Relaxed point defects in SeTe2Mg3 (Cmc21)

Each is one defect in a periodic cell, named by the atoms that it adds and removes. Nearby atoms may have rearranged, and its site needn't be the most stable one. Unless it was free, the lattice is the bulk crystal's, which may come from another functional.

One Se vacancy (Mg24Se7Te16, charge +2), relaxed in r2SCAN+rVV10:
47
Lattice="0 -7.6758 7.2034 0 -7.6758 -7.2034 13.343 0 0" pbc="T T T"
Se 6.67 -5.062 -3.657
Te 4.516 -8.972 -3.58
Te 8.826 -8.973 -3.582
Se 13.341 -8.934 -3.462
Te 2.177 -5.174 -3.488
Te 11.161 -5.171 -3.485
Mg 2.162 -10.143 -2.765
Mg 11.178 -10.145 -2.764
Mg 4.635 -6.332 -2.766
Mg 8.704 -6.333 -2.765
Mg 6.671 -10.397 -2.562
Mg 13.341 -6.561 -2.474
Te 4.516 -14.115 -0.072
Te 8.825 -14.113 -0.073
Se 6.672 -10.323 0.003
Te 2.22 -10.139 -0.005
Te 11.124 -10.142 -0.003
Te 4.536 -6.352 -0.007
Te 8.802 -6.351 -0.007
Se 6.67 -2.598 -0.016
Te 2.228 -2.488 -0.021
Te 11.113 -2.487 -0.018
Se 13.341 -6.424 0.127
Mg 4.643 -8.981 0.802
Mg 8.701 -8.981 0.799
Mg 2.186 -5.17 0.753
Mg 11.153 -5.169 0.755
Mg 4.62 -1.371 0.876
Mg 8.721 -1.371 0.874
Mg 6.67 -12.695 0.974
Mg 0 -8.867 0.998
Mg 6.669 -4.927 1.035
Mg 2.674 -12.552 1.085
Mg 10.665 -12.552 1.087
Mg 13.341 -1.78 1.3
Se -0.001 -8.992 3.563
Te 4.499 -9.016 3.576
Te 8.843 -9.017 3.574
Te 2.267 -5.085 3.557
Se 6.671 -5.06 3.596
Te 11.075 -5.087 3.559
Mg -0.001 -6.505 3.678
Mg 4.613 -6.367 4.339
Mg 8.729 -6.367 4.338
Mg 2.131 -10.143 4.405
Mg 11.21 -10.14 4.408
Mg 6.671 -10.4 4.617

One Se vacancy (Mg24Se7Te16, charge -2), relaxed in r2SCAN+rVV10:
47
Lattice="0 -7.6758 7.2034 0 -7.6758 -7.2034 13.343 0 0" pbc="T T T"
Mg 13.049 -8.268 -6.009
Te 2.068 -5.152 -3.822
Te 4.503 -8.977 -3.652
Te 8.92 -8.999 -3.56
Se 6.652 -5.074 -3.607
Se 0.007 -8.977 -3.458
Te 11.07 -5.038 -3.416
Mg 4.456 -6.283 -2.927
Mg 11.293 -10.272 -2.655
Mg 2.136 -10.196 -2.747
Mg 8.743 -6.329 -2.718
Mg 6.685 -10.358 -2.601
Mg 13.288 -6.54 -2.64
Te 4.46 -6.346 -0.117
Te 4.45 -14.016 0.001
Te 8.907 -14.015 0.029
Te 2.208 -10.305 0.021
Se 6.688 -10.272 -0.004
Se 0.021 -6.437 -0.035
Se 6.644 -2.625 0.018
Te 1.978 -2.3 -0.048
Te 11.243 -10.467 0.136
Te 8.879 -6.435 0.078
Te 11.165 -2.484 0.056
Mg 1.599 -13.209 0.274
Mg 2.084 -5.015 0.638
Mg 4.482 -1.349 0.733
Mg 8.874 -9.147 0.83
Mg 4.543 -9.025 0.78
Mg 11.289 -5.161 0.826
Mg 8.767 -1.328 0.817
Mg 11.59 -13.377 1.048
Mg 6.672 -12.672 0.988
Mg 0.028 -8.831 0.986
Mg 6.65 -5.019 1.013
Te 2.34 -5.061 3.37
Te 4.475 -8.988 3.586
Te 8.835 -8.965 3.625
Se 0.001 -8.776 3.587
Te 11.298 -5.219 3.634
Se 6.718 -5.073 3.609
Mg 2.016 -10.173 4.35
Mg 4.575 -6.309 4.424
Mg 8.861 -6.289 4.436
Mg 11.282 -10.042 4.478
Mg 6.659 -10.38 4.625
Mg 0.345 -6.426 4.922

One Se vacancy (Mg24Se7Te16, charge -1, atomic moments summing to 0.3 μB), relaxed in r2SCAN+rVV10:
47
Lattice="0 -7.6758 7.2034 0 -7.6758 -7.2034 13.343 0 0" pbc="T T T"
Mg 13.152 -8.342 -6.167
Te 2.092 -5.156 -3.802
Te 4.501 -8.983 -3.644
Te 8.896 -9.005 -3.571
Se 13.338 -8.895 -3.574
Se 6.66 -5.084 -3.6
Te 11.129 -5.103 -3.535
Mg 4.482 -6.296 -2.891
Mg 2.102 -10.14 -2.794
Mg 8.771 -6.332 -2.752
Mg 11.294 -10.201 -2.708
Mg 6.679 -10.379 -2.595
Mg 13.322 -6.525 -2.574
Te 4.437 -6.349 -0.077
Te 4.443 -14.021 -0.008
Te 8.892 -14.034 0.03
Te 2.16 -10.28 -0.01
Se 6.68 -10.274 -0.003
Se 0.012 -6.436 0.012
Te 8.902 -6.407 0.049
Se 6.644 -2.631 0.004
Te 11.168 -2.486 0.041
Te 2.02 -2.358 -0.022
Te 11.24 -10.403 0.089
Mg 1.72 -13.113 0.433
Mg 4.511 -1.351 0.749
Mg 8.853 -9.116 0.816
Mg 4.533 -9.041 0.773
Mg 2.074 -5.063 0.751
Mg 8.752 -1.349 0.818
Mg 11.541 -13.243 0.879
Mg 11.288 -5.155 0.879
Mg 6.664 -12.66 1.005
Mg 0.013 -8.817 1.041
Mg 6.66 -5.024 1
Te 2.262 -5.092 3.51
Te 4.472 -8.998 3.577
Te 8.856 -8.985 3.612
Se 0.001 -8.799 3.647
Se 6.711 -5.086 3.598
Te 11.283 -5.195 3.692
Mg 2.045 -10.185 4.371
Mg 4.587 -6.324 4.412
Mg 8.835 -6.315 4.44
Mg 11.272 -10.117 4.456
Mg 6.665 -10.384 4.613
Mg 0.225 -6.47 4.932

One Se vacancy (Mg24Se7Te16, charge -3, atomic moments summing to 0.2 μB), relaxed in r2SCAN+rVV10:
47
Lattice="0 -7.6758 7.2034 0 -7.6758 -7.2034 13.343 0 0" pbc="T T T"
Mg 13.302 -8.161 -6.006
Te 2.107 -5.114 -3.748
Te 4.468 -8.979 -3.635
Te 8.897 -8.981 -3.572
Se 6.648 -5.065 -3.6
Te 11.09 -5.039 -3.504
Se 13.332 -9.004 -3.444
Mg 4.459 -6.279 -2.887
Mg 11.267 -10.277 -2.661
Mg 2.099 -10.241 -2.732
Mg 13.295 -6.547 -2.691
Mg 8.773 -6.297 -2.749
Mg 6.671 -10.344 -2.601
Se 0.005 -6.45 -0.064
Te 4.485 -6.396 -0.081
Te 4.51 -14.002 -0.018
Te 8.89 -14.005 0.019
Te 2.164 -10.396 0.04
Se 6.676 -10.256 -0.002
Te 8.88 -6.376 0.047
Se 6.656 -2.601 0.023
Te 2.045 -2.387 -0.04
Te 11.174 -10.405 0.12
Te 11.257 -2.391 0.074
Mg 1.616 -13.452 0.432
Mg 2.095 -5.073 0.639
Mg 4.481 -1.32 0.74
Mg 11.667 -13.379 0.84
Mg 4.49 -9.082 0.775
Mg 8.844 -9.08 0.832
Mg 11.301 -5.093 0.779
Mg 8.807 -1.316 0.801
Mg 6.689 -12.66 0.989
Mg 0.008 -8.847 0.98
Mg 6.648 -4.998 1.008
Te 2.25 -5.117 3.399
Te 4.476 -8.974 3.579
Te 8.837 -8.966 3.636
Se 13.337 -8.782 3.584
Te 11.245 -5.203 3.575
Se 6.69 -5.059 3.6
Mg 2.024 -10.153 4.383
Mg 4.537 -6.292 4.41
Mg 8.836 -6.28 4.438
Mg 11.298 -10.071 4.493
Mg 6.65 -10.367 4.629
Mg 0.209 -6.444 5.075

One Te vacancy (Mg24Se8Te15, charge -2), relaxed in r2SCAN+rVV10:
47
Lattice="0 -7.6758 7.2034 0 -7.6758 -7.2034 13.343 0 0" pbc="T T T"
Mg 0.087 -8.73 -6.066
Te 8.868 -9.027 -3.612
Te 4.498 -8.918 -3.599
Te 11.094 -5.187 -3.597
Se 6.611 -5.078 -3.639
Se 0.117 -8.641 -3.475
Mg 4.073 -6.021 -3.388
Mg 2.119 -10.148 -2.774
Mg 11.372 -10.014 -2.762
Mg 8.691 -6.339 -2.818
Mg 1.702 -3.26 -2.686
Mg 6.622 -10.406 -2.631
Mg 0.338 -5.938 -2.512
Te 4.37 -6.355 -0.278
Te 4.618 -14.091 -0.182
Se 6.689 -2.609 -0.058
Te 8.915 -14.022 -0.024
Te 2.15 -10.376 0.043
Se 6.645 -10.256 -0.029
Te 11.156 -10.185 0.028
Te 8.846 -6.345 -0.002
Se 0.183 -14.033 0.147
Se 13.304 -6.495 0.09
Te 2.219 -2.469 0.056
Te 11.228 -2.51 0.054
Mg 4.466 -9.005 0.748
Mg 11.333 -12.865 0.832
Mg 8.751 -9.017 0.811
Mg 2.055 -5.156 0.756
Mg 8.79 -1.356 0.783
Mg 4.613 -1.324 0.823
Mg 11.265 -5.193 0.896
Mg 6.542 -5.014 0.88
Mg 6.673 -12.646 0.989
Mg 0.047 -8.85 1.107
Mg 2.452 -12.98 1.375
Te 4.244 -9.214 3.549
Se 6.633 -5.111 3.491
Te 8.84 -8.968 3.615
Te 2.209 -5.149 3.567
Se 0.017 -8.95 3.688
Te 11.248 -5.088 3.701
Mg 4.555 -6.514 4.267
Mg 11.261 -10.212 4.431
Mg 8.782 -6.272 4.375
Mg 6.574 -10.363 4.528
Mg 0.115 -6.581 4.741

One Te vacancy (Mg24Se8Te15, charge -3, atomic moments summing to 0.2 μB), loosely relaxed in r2SCAN+rVV10:
47
Lattice="0 -7.6758 7.2034 0 -7.6758 -7.2034 13.343 0 0" pbc="T T T"
Mg 0.1 -8.722 -6.11
Te 8.867 -9.036 -3.605
Te 4.495 -8.808 -3.583
Te 11.052 -5.213 -3.6
Se 6.632 -5.081 -3.634
Se 0.108 -8.664 -3.517
Mg 4.013 -5.802 -3.209
Mg 2.146 -10.128 -2.815
Mg 11.379 -10.03 -2.781
Mg 8.672 -6.351 -2.796
Mg 1.888 -3.417 -2.765
Mg 0.38 -5.925 -2.658
Mg 6.585 -10.359 -2.613
Te 4.486 -14.036 -0.122
Te 4.449 -6.394 -0.144
Se 0.102 -14.058 0.035
Te 8.875 -14.033 -0.02
Te 2.182 -10.345 -0.004
Se 6.662 -10.268 -0.01
Te 11.163 -10.196 0.015
Se 13.316 -6.512 0.01
Te 8.851 -6.351 0.026
Se 6.679 -2.606 -0.017
Te 2.225 -2.456 0.028
Te 11.228 -2.518 0.038
Mg 2.073 -5.157 0.641
Mg 11.314 -12.881 0.833
Mg 4.498 -9.021 0.817
Mg 8.763 -9.028 0.838
Mg 11.3 -5.209 0.849
Mg 8.796 -1.364 0.787
Mg 4.586 -1.286 0.837
Mg 6.616 -12.668 0.995
Mg 6.564 -5.011 0.97
Mg 0.078 -8.851 1.079
Mg 2.224 -12.918 1.516
Te 2.191 -5.138 3.497
Te 4.282 -9.209 3.596
Te 8.876 -8.988 3.642
Se 6.621 -5.09 3.571
Se 0.107 -9.016 3.655
Te 11.227 -5.097 3.655
Mg 4.514 -6.501 4.308
Mg 11.344 -10.247 4.411
Mg 8.779 -6.282 4.384
Mg 6.592 -10.391 4.562
Mg 0.098 -6.616 4.65

One Mg vacancy (Mg23Se8Te16, charge -2), relaxed in r2SCAN+rVV10:
47
Lattice="0 -7.6758 7.2034 0 -7.6758 -7.2034 13.343 0 0" pbc="T T T"
Mg 0.034 -8.713 -6.209
Te 2.165 -5.149 -3.733
Te 4.486 -8.983 -3.616
Te 8.855 -9.002 -3.601
Se 0.007 -8.907 -3.599
Te 11.158 -5.164 -3.596
Se 6.656 -5.075 -3.604
Mg 11.274 -10.16 -2.769
Mg 4.466 -6.281 -2.83
Mg 8.758 -6.318 -2.801
Mg 2.102 -10.164 -2.695
Mg 6.637 -10.373 -2.566
Mg 0.102 -6.504 -2.602
Se 0.052 -14.09 0.009
Te 8.863 -14.015 0.025
Te 2.176 -10.343 0.027
Se 6.655 -10.275 0.018
Te 11.162 -10.192 0.02
Se 0.001 -6.446 0
Te 4.504 -6.37 -0.019
Te 8.847 -6.361 0.006
Se 6.67 -2.599 0
Te 2.196 -2.512 -0.014
Te 11.18 -2.53 0.004
Te 4.361 -13.97 0.053
Mg 11.343 -12.903 0.784
Mg 4.457 -9.062 0.77
Mg 8.762 -9.041 0.816
Mg 2.111 -5.17 0.781
Mg 11.259 -5.194 0.817
Mg 8.78 -1.341 0.792
Mg 4.574 -1.233 0.767
Mg 6.571 -12.702 0.978
Mg 0.12 -8.847 0.981
Mg 6.645 -4.966 1.035
Te 4.474 -8.963 3.592
Te 8.861 -8.988 3.616
Se 0.018 -8.902 3.592
Te 11.167 -5.156 3.607
Te 2.181 -5.141 3.562
Se 6.658 -5.077 3.623
Mg 2.098 -10.263 4.39
Mg 11.283 -10.171 4.403
Mg 8.769 -6.315 4.441
Mg 4.538 -6.325 4.537
Mg 6.634 -10.377 4.604
Mg 0.037 -6.555 4.707

One Mg vacancy (Mg23Se8Te16, charge -1, atomic moments summing to 0.6 μB), relaxed in r2SCAN+rVV10:
47
Lattice="0 -7.6758 7.2034 0 -7.6758 -7.2034 13.343 0 0" pbc="T T T"
Te 2.197 -5.104 -3.755
Te 4.464 -8.989 -3.597
Te 8.86 -8.994 -3.609
Se 0.028 -8.927 -3.601
Te 11.159 -5.157 -3.613
Se 6.678 -5.059 -3.59
Mg 4.525 -6.292 -2.855
Mg 11.268 -10.169 -2.789
Mg 8.774 -6.325 -2.789
Mg 2.095 -10.217 -2.716
Mg 0.068 -6.519 -2.659
Mg 6.658 -10.365 -2.575
Se 0.059 -14.085 0.036
Te 8.83 -14.033 0.007
Se 6.681 -10.265 0.012
Te 11.164 -10.212 -0.001
Se 0.025 -6.488 -0.048
Te 4.469 -6.371 -0.045
Te 8.838 -6.352 0.011
Se 6.629 -2.581 0.02
Te 2.17 -2.537 -0.035
Te 11.173 -2.549 0.006
Te 4.361 -13.935 0.086
Te 2.236 -10.346 0.072
Mg 11.31 -12.92 0.771
Mg 4.547 -9.036 0.818
Mg 8.785 -9.026 0.82
Mg 2.088 -5.187 0.797
Mg 11.277 -5.222 0.802
Mg 8.771 -1.357 0.792
Mg 4.517 -1.264 0.794
Mg 6.614 -12.656 1.013
Mg 0.068 -8.872 0.996
Mg 6.627 -4.963 1.031
Mg 0.01 -1.054 0.988
Te 8.867 -8.988 3.616
Se 0.007 -8.897 3.589
Te 4.503 -8.929 3.623
Te 2.155 -5.167 3.572
Te 11.17 -5.165 3.595
Se 6.645 -5.068 3.622
Mg 2.11 -10.18 4.372
Mg 11.275 -10.174 4.412
Mg 8.765 -6.313 4.419
Mg 4.527 -6.281 4.525
Mg 6.658 -10.366 4.632
Mg 0 -6.561 4.731

One interstitial Se atom (Mg24Se9Te16, charge -2), relaxed in r2SCAN+rVV10:
49
Lattice="0 -7.6758 7.2034 0 -7.6758 -7.2034 13.343 0 0" pbc="T T T"
Mg 4.792 -8.783 -6.113
Mg 8.557 -8.784 -6.115
Se 6.675 -7.398 -4.781
Se 0.003 -8.968 -3.655
Te 2.281 -5.252 -3.605
Te 11.068 -5.245 -3.604
Se 6.674 -4.495 -3.454
Te 4.198 -9.252 -3.395
Te 9.152 -9.247 -3.398
Mg 4.89 -6.42 -3.065
Mg 8.461 -6.415 -3.067
Mg 1.896 -10.385 -2.687
Mg 11.453 -10.391 -2.692
Mg 6.676 -10.325 -2.676
Mg 0.001 -6.592 -2.666
Te 4.4 -13.937 -0.211
Te 8.948 -13.937 -0.209
Te 4.52 -6.399 -0.184
Te 8.826 -6.399 -0.188
Se 6.674 -10.38 -0.054
Se 0.002 -6.446 -0.079
Se 0.002 -14.198 0.003
Te 2.339 -2.469 -0.004
Se 6.674 -2.545 0.028
Te 11.01 -2.47 -0.002
Te 2.112 -10.237 0.08
Te 11.238 -10.237 0.077
Mg 2.148 -5.167 0.639
Mg 11.198 -5.169 0.641
Mg 4.606 -9.055 0.671
Mg 8.743 -9.056 0.669
Mg 2.081 -12.911 0.824
Mg 11.266 -12.909 0.825
Mg 6.674 -4.967 0.855
Mg 0.002 -1.279 0.942
Mg 0.002 -8.764 1.091
Mg 6.674 -12.772 1.169
Te 2.048 -5.252 3.447
Te 11.297 -5.264 3.449
Se 6.673 -5.031 3.447
Te 4.428 -8.843 3.467
Te 8.918 -8.844 3.465
Se 0.003 -9.083 3.659
Mg 4.521 -6.193 4.25
Mg 8.821 -6.196 4.253
Mg 2.205 -10.241 4.411
Mg 11.141 -10.236 4.413
Mg 0.005 -6.719 4.629
Mg 6.673 -9.911 4.712

One interstitial Se atom (Mg24Se9Te16, charge -1, atomic moments summing to 0.6 μB), relaxed in r2SCAN+rVV10:
49
Lattice="0 -7.6758 7.2034 0 -7.6758 -7.2034 13.343 0 0" pbc="T T T"
Se 6.875 -7.511 -4.755
Se 13.314 -8.927 -3.663
Te 2.272 -5.237 -3.581
Te 11.083 -5.225 -3.641
Te 8.973 -9.243 -3.464
Se 6.611 -4.568 -3.512
Te 4.194 -9.208 -3.418
Mg 4.84 -6.442 -3.011
Mg 8.511 -6.301 -3.009
Mg 1.872 -10.347 -2.695
Mg 11.413 -10.321 -2.742
Mg 6.57 -10.427 -2.612
Mg 0.003 -6.562 -2.643
Te 8.992 -13.925 -0.241
Te 4.516 -6.406 -0.156
Te 8.836 -6.38 -0.173
Se 0.018 -6.435 -0.059
Se 0.042 -14.166 -0.014
Te 4.51 -13.992 -0.046
Se 6.652 -10.358 -0.027
Te 11.193 -10.194 0.013
Se 6.694 -2.59 -0.015
Te 2.33 -2.48 0.009
Te 11.068 -2.47 -0.034
Te 2.111 -10.25 0.068
Mg 11.221 -5.163 0.641
Mg 4.57 -9.049 0.713
Mg 8.723 -9.029 0.678
Mg 2.157 -5.171 0.698
Mg 11.309 -12.869 0.785
Mg 2.12 -12.91 0.856
Mg 6.662 -4.99 0.879
Mg 0.026 -1.228 0.938
Mg 8.656 -1.165 0.883
Mg 6.797 -12.727 1.127
Mg 13.337 -8.766 1.066
Mg 4.786 -1.237 1.07
Te 11.261 -5.201 3.442
Te 4.382 -8.856 3.5
Te 8.88 -8.875 3.468
Te 2.096 -5.239 3.514
Se 6.634 -5.077 3.473
Se 13.324 -9.04 3.635
Mg 8.811 -6.216 4.223
Mg 2.149 -10.236 4.427
Mg 11.145 -10.216 4.38
Mg 4.53 -6.251 4.367
Mg 13.333 -6.672 4.613
Mg 6.621 -9.967 4.665

One interstitial Te atom (Mg24Se8Te17, charge -2), relaxed in r2SCAN+rVV10:
49
Lattice="0 -7.6758 7.2034 0 -7.6758 -7.2034 13.343 0 0" pbc="T T T"
Te 6.673 -7.582 -4.595
Se 0.003 -9.003 -3.615
Te 2.25 -5.258 -3.573
Te 11.1 -5.251 -3.572
Se 6.675 -4.486 -3.468
Te 4.018 -9.29 -3.359
Te 9.329 -9.288 -3.364
Mg 4.792 -6.379 -2.944
Mg 8.558 -6.378 -2.946
Mg 6.674 -10.113 -2.803
Mg 1.811 -10.484 -2.605
Mg 11.536 -10.489 -2.612
Mg 0.001 -6.636 -2.623
Te 4.423 -13.998 -0.172
Te 8.923 -13.997 -0.17
Se 6.673 -10.364 -0.131
Te 4.511 -6.411 -0.115
Te 8.831 -6.411 -0.115
Se 0.001 -6.512 -0.041
Se 6.671 -2.56 0.022
Te 2.288 -2.539 -0.015
Te 11.055 -2.542 -0.012
Se 0.001 -14.242 0.051
Te 2.111 -10.294 0.149
Te 11.234 -10.294 0.145
Mg 4.61 -9.088 0.674
Mg 8.735 -9.088 0.675
Mg 2.121 -5.221 0.698
Mg 11.222 -5.225 0.699
Mg 2.1 -12.972 0.857
Mg 11.246 -12.969 0.858
Mg 6.672 -4.958 0.891
Mg 0 -1.311 0.997
Mg -0.001 -8.821 1.136
Mg 4.646 -1.251 1.084
Mg 8.697 -1.252 1.083
Mg 6.672 -12.724 1.153
Te 4.432 -8.822 3.475
Te 8.911 -8.823 3.475
Te 2.032 -5.323 3.496
Te 11.307 -5.334 3.496
Se 6.67 -4.935 3.477
Se 0.001 -9.122 3.692
Mg 4.55 -6.16 4.282
Mg 8.788 -6.161 4.286
Mg 2.219 -10.248 4.397
Mg 11.125 -10.244 4.401
Mg 6.671 -9.909 4.705
Mg 0.002 -6.782 4.681

One interstitial Te atom (Mg24Se8Te17, charge -1, atomic moments summing to 0.6 μB), loosely relaxed in r2SCAN+rVV10:
49
Lattice="0 -7.6758 7.2034 0 -7.6758 -7.2034 13.343 0 0" pbc="T T T"
Te 6.712 -7.802 -4.444
Se 13.331 -8.947 -3.633
Te 2.236 -5.224 -3.579
Te 11.114 -5.216 -3.586
Se 6.658 -4.572 -3.526
Te 3.984 -9.177 -3.436
Te 9.33 -9.177 -3.444
Mg 4.748 -6.328 -2.88
Mg 8.598 -6.289 -2.883
Mg 6.648 -10.15 -2.759
Mg 1.783 -10.423 -2.631
Mg 11.548 -10.431 -2.64
Mg 0.001 -6.593 -2.605
Te 4.474 -14.058 -0.082
Te 8.899 -14.046 -0.109
Se 6.67 -10.36 -0.124
Te 4.514 -6.414 -0.081
Te 8.831 -6.411 -0.086
Se 0.006 -14.218 0.027
Se 0.004 -6.514 -0.026
Te 2.244 -2.569 -0.036
Se 6.676 -2.607 -0.012
Te 11.111 -2.572 -0.038
Te 2.144 -10.302 0.111
Te 11.198 -10.29 0.097
Mg 4.613 -9.085 0.709
Mg 8.726 -9.082 0.703
Mg 2.118 -5.234 0.728
Mg 11.23 -5.238 0.721
Mg 11.25 -12.963 0.847
Mg 2.109 -12.973 0.855
Mg 6.671 -4.984 0.933
Mg 8.755 -1.347 0.95
Mg 4.604 -1.359 0.983
Mg 0.005 -1.272 0.984
Mg 6.69 -12.734 1.116
Mg 0.001 -8.843 1.086
Te 4.432 -8.835 3.502
Te 8.903 -8.84 3.496
Te 2.081 -5.275 3.533
Te 11.257 -5.277 3.522
Se 6.667 -4.935 3.519
Se 13.341 -9.059 3.646
Mg 4.571 -6.189 4.348
Mg 8.768 -6.189 4.333
Mg 2.178 -10.223 4.379
Mg 11.161 -10.218 4.378
Mg 6.665 -9.977 4.663
Mg -0.001 -6.722 4.656

One interstitial Mg atom (Mg25Se8Te16, charge +1, atomic moments summing to 0.3 μB), loosely relaxed in r2SCAN+rVV10:
49
Lattice="0 -7.6758 7.2034 0 -7.6758 -7.2034 13.343 0 0" pbc="T T T"
Mg 6.673 -7.568 -4.969
Se 6.675 -5.215 -3.711
Te 2.147 -5.14 -3.65
Te 11.2 -5.139 -3.652
Te 4.466 -8.972 -3.645
Te 8.881 -8.974 -3.643
Se 0.002 -8.91 -3.632
Mg 2.047 -10.198 -2.79
Mg 11.3 -10.196 -2.792
Mg 4.459 -6.282 -2.717
Mg 8.891 -6.283 -2.719
Mg 6.672 -10.397 -2.614
Mg 0.002 -6.556 -2.591
Se 6.673 -10.146 -0.062
Se 6.673 -2.709 -0.113
Se 0.004 -14.126 -0.036
Te 4.496 -14.015 -0.019
Te 8.862 -14.013 -0.019
Te 2.188 -10.199 -0.025
Te 11.16 -10.194 -0.029
Se 0.001 -6.455 -0.022
Te 4.471 -6.35 0.021
Te 8.875 -6.347 0.02
Te 2.161 -2.538 -0.039
Te 11.183 -2.536 -0.038
Mg 4.569 -1.409 0.663
Mg 8.776 -1.406 0.666
Mg 2.081 -12.861 0.768
Mg 11.274 -12.855 0.768
Mg 6.678 -12.484 0.847
Mg 4.54 -8.999 0.808
Mg 8.806 -8.996 0.807
Mg 2.066 -5.186 0.806
Mg 11.279 -5.184 0.807
Mg 0.002 -8.81 0.992
Mg 6.673 -4.998 1.019
Mg 0.001 -1.123 0.995
Te 4.494 -9.025 3.584
Te 8.854 -9.024 3.585
Se 0.003 -8.895 3.563
Te 2.196 -5.16 3.581
Te 11.151 -5.159 3.583
Se 6.674 -5.078 3.598
Mg 2.072 -10.162 4.38
Mg 11.276 -10.161 4.381
Mg 4.58 -6.35 4.386
Mg 8.767 -6.349 4.387
Mg 6.675 -10.438 4.541
Mg 0.002 -6.545 4.595

Se in place of one Mg atom (Mg23Se9Te16, charge +2), loosely relaxed in r2SCAN+rVV10:
48
Lattice="0 -7.6758 7.2034 0 -7.6758 -7.2034 13.343 0 0" pbc="T T T"
Te 4.452 -9.021 -3.58
Te 8.848 -8.957 -3.603
Se 0.014 -8.935 -3.578
Te 2.251 -5.098 -3.624
Te 11.153 -5.127 -3.619
Se 6.707 -5.033 -3.553
Mg 2.08 -10.215 -2.817
Mg 11.213 -10.171 -2.822
Mg 4.704 -6.395 -2.811
Mg 8.796 -6.323 -2.759
Mg 6.699 -10.377 -2.604
Mg 13.25 -6.58 -2.62
Te 8.735 -14.08 -0.06
Te 4.396 -6.37 -0.051
Se 13.206 -14.178 0.032
Se 6.711 -10.239 -0.022
Te 11.153 -10.227 -0.039
Se 0.009 -6.473 -0.047
Te 8.828 -6.322 0.01
Te 2.144 -2.569 -0.046
Se 6.615 -2.577 0.033
Te 11.133 -2.514 -0.01
Te 4.552 -13.963 0.078
Te 2.269 -10.173 0.082
Mg 11.088 -12.853 0.818
Se 2.129 -12.819 0.845
Mg 8.808 -8.978 0.79
Mg 11.24 -5.185 0.789
Mg 8.741 -1.368 0.836
Mg 4.743 -8.947 0.908
Mg 2.043 -5.202 0.865
Mg 4.499 -1.424 0.858
Mg 13.223 -8.799 1.049
Mg 6.62 -4.964 1
Mg 6.802 -12.504 1.119
Mg 13.316 -1.22 1.055
Te 8.845 -8.987 3.571
Se 13.302 -8.9 3.599
Te 2.135 -5.181 3.65
Se 6.64 -5.054 3.582
Te 11.133 -5.143 3.576
Te 4.523 -8.944 3.663
Mg 8.742 -6.328 4.345
Mg 11.205 -10.153 4.421
Mg 2.092 -10.007 4.392
Mg 4.556 -6.267 4.371
Mg 13.261 -6.543 4.613
Mg 6.711 -10.352 4.677

Se in place of one Mg atom (Mg23Se9Te16, charge -2), relaxed in r2SCAN+rVV10:
48
Lattice="0 -7.6758 7.2034 0 -7.6758 -7.2034 13.343 0 0" pbc="T T T"
Mg 0.23 -8.641 -6.252
Te 2.232 -5.101 -3.715
Te 4.559 -8.917 -3.606
Te 8.916 -8.944 -3.591
Se 0.079 -8.844 -3.638
Te 11.175 -5.06 -3.508
Se 6.671 -5.014 -3.547
Mg 11.344 -10.132 -2.84
Mg 8.786 -6.277 -2.773
Mg 4.502 -6.237 -2.761
Mg 2.161 -10.092 -2.717
Mg 6.705 -10.323 -2.554
Mg 0.146 -6.466 -2.626
Se 12.143 -14.47 -0.208
Se 1.428 -14.191 -0.053
Te 4.342 -14.052 -0.026
Te 2.243 -10.301 0.01
Se 6.679 -10.24 0.038
Te 11.172 -10.084 -0.016
Se 0.043 -6.496 -0.026
Te 4.587 -6.354 0.021
Te 8.853 -6.35 0.027
Te 2.289 -2.629 -0.01
Se 6.766 -2.562 0.033
Te 8.58 -13.987 0.068
Te 11.277 -2.65 0.101
Mg 4.501 -9.017 0.784
Mg 11.3 -5.28 0.847
Mg 2.147 -5.244 0.757
Mg 4.614 -1.323 0.791
Mg 8.921 -1.322 0.802
Mg 10.934 -12.65 0.948
Mg 8.775 -8.99 0.871
Mg 0.171 -8.859 1.016
Mg 6.403 -12.588 1.083
Mg 6.711 -4.914 1.07
Te 2.251 -5.053 3.507
Se 0.097 -8.858 3.615
Te 4.538 -8.938 3.595
Te 11.279 -5.135 3.616
Se 6.737 -5.027 3.648
Te 8.939 -8.927 3.669
Mg 2.159 -10.217 4.418
Mg 4.577 -6.276 4.421
Mg 11.364 -10.066 4.539
Mg 8.874 -6.242 4.488
Mg 6.707 -10.31 4.649
Mg 0.234 -6.526 4.81

Se in place of one Mg atom (Mg23Se9Te16, charge -1, atomic moments summing to 0.6 μB), relaxed in r2SCAN+rVV10:
48
Lattice="0 -7.6758 7.2034 0 -7.6758 -7.2034 13.343 0 0" pbc="T T T"
Mg 0.123 -8.711 -6.128
Te 2.195 -5.118 -3.708
Se 0.055 -8.859 -3.559
Te 4.518 -8.935 -3.606
Te 8.897 -8.939 -3.586
Te 11.166 -5.056 -3.48
Se 6.671 -5.021 -3.546
Mg 11.296 -10.144 -2.803
Mg 4.508 -6.254 -2.804
Mg 2.145 -10.117 -2.697
Mg 8.776 -6.281 -2.75
Mg 6.694 -10.328 -2.576
Mg 0.099 -6.466 -2.589
Se 12.395 -14.396 -0.138
Te 2.23 -2.502 -0.086
Se 1.662 -14.18 0.031
Te 4.532 -14.067 -0.049
Te 8.681 -14.006 0.041
Te 2.187 -10.419 0.031
Se 6.675 -10.23 0.015
Te 11.157 -10.099 0.006
Se 0.041 -6.481 -0.002
Te 4.507 -6.379 -0.011
Te 8.859 -6.342 0.037
Se 6.728 -2.6 0.023
Te 11.24 -2.595 0.094
Mg 2.118 -5.17 0.733
Mg 4.479 -9.069 0.762
Mg 4.62 -1.342 0.805
Mg 8.849 -1.343 0.821
Mg 8.762 -8.979 0.871
Mg 11.292 -5.246 0.853
Mg 10.962 -12.659 0.985
Mg 0.135 -8.861 1.011
Mg 6.67 -4.964 1.037
Mg 6.552 -12.562 1.09
Te 2.26 -5.048 3.496
Te 4.533 -8.941 3.563
Se 0.076 -8.819 3.61
Te 11.275 -5.132 3.625
Se 6.733 -5.024 3.614
Te 8.919 -8.932 3.665
Mg 2.14 -10.185 4.317
Mg 4.603 -6.279 4.379
Mg 8.858 -6.247 4.446
Mg 11.347 -10.051 4.521
Mg 6.696 -10.316 4.642
Mg 0.225 -6.478 4.768
